Relaxed structures from a DFT study of the reaction OH* → H* + O* on Mo(110) precovered with 10.7 O per nm²

They can include metastable forms and reference structures, such as a clean host or a free molecule. Learned potentials proposed many of the starting structures, and made any amorphous part.

A slab (Mo64O12), relaxed in rev-vdW-DF2 with the first 32 atoms held:
76
Lattice="10.9074 0 0 -3.6358 10.2836 0 0 0 22.5" pbc="T T F"
Mo 0 0 6
Mo 2.727 0 6
Mo 5.454 0 6
Mo 8.181 0 6
Mo -0.909 2.571 6
Mo 1.818 2.571 6
Mo 4.545 2.571 6
Mo 7.272 2.571 6
Mo -1.818 5.142 6
Mo 0.909 5.142 6
Mo 3.636 5.142 6
Mo 6.363 5.142 6
Mo -2.727 7.713 6
Mo 0 7.713 6
Mo 2.727 7.713 6
Mo 5.454 7.713 6
Mo 0.909 1.285 8.226
Mo 3.636 1.285 8.226
Mo 6.363 1.285 8.226
Mo 9.089 1.285 8.226
Mo 0 3.856 8.226
Mo 2.727 3.856 8.226
Mo 5.454 3.856 8.226
Mo 8.181 3.856 8.226
Mo -0.909 6.427 8.226
Mo 1.818 6.427 8.226
Mo 4.545 6.427 8.226
Mo 7.272 6.427 8.226
Mo -1.818 8.998 8.226
Mo 0.909 8.998 8.226
Mo 3.636 8.998 8.226
Mo 6.363 8.998 8.226
Mo 3.671 5.116 10.426
Mo 9.086 5.138 10.441
Mo 5.457 0.005 10.46
Mo -0.889 2.548 10.455
Mo 1.849 2.564 10.476
Mo 4.557 2.566 10.479
Mo 7.274 2.567 10.458
Mo 0.912 5.146 10.467
Mo 6.388 5.118 10.485
Mo -2.685 7.678 10.493
Mo 0.024 7.706 10.453
Mo 2.733 7.695 10.453
Mo 5.482 7.681 10.497
Mo -3.587 10.25 10.496
Mo -0.875 10.271 10.488
Mo 4.565 10.269 10.487
Mo 0.009 3.797 12.555
Mo 1.926 6.395 12.572
Mo 0.93 1.221 12.748
Mo 3.699 1.224 12.721
Mo 9.143 1.2 12.671
Mo 6.425 1.271 12.71
Mo 8.236 3.708 12.693
Mo 2.719 3.846 12.672
Mo 7.39 6.343 12.728
Mo 4.589 6.45 12.673
Mo -1.685 8.937 12.732
Mo 6.513 8.91 12.739
Mo 1.101 8.991 12.736
Mo 3.727 9.005 12.652
Mo 5.432 3.861 12.756
Mo -0.817 6.282 12.762
O 1.246 2.943 13.833
O 0.515 7.361 13.81
O 2.284 0.258 13.901
O 5.036 0.283 13.917
O 7.753 0.321 13.87
O 10.427 0.321 13.914
O 3.999 2.932 13.884
O 6.828 2.901 13.901
O 8.78 5.305 13.887
O 5.889 5.51 13.874
O 7.85 7.981 13.901
O 5 8.069 13.863
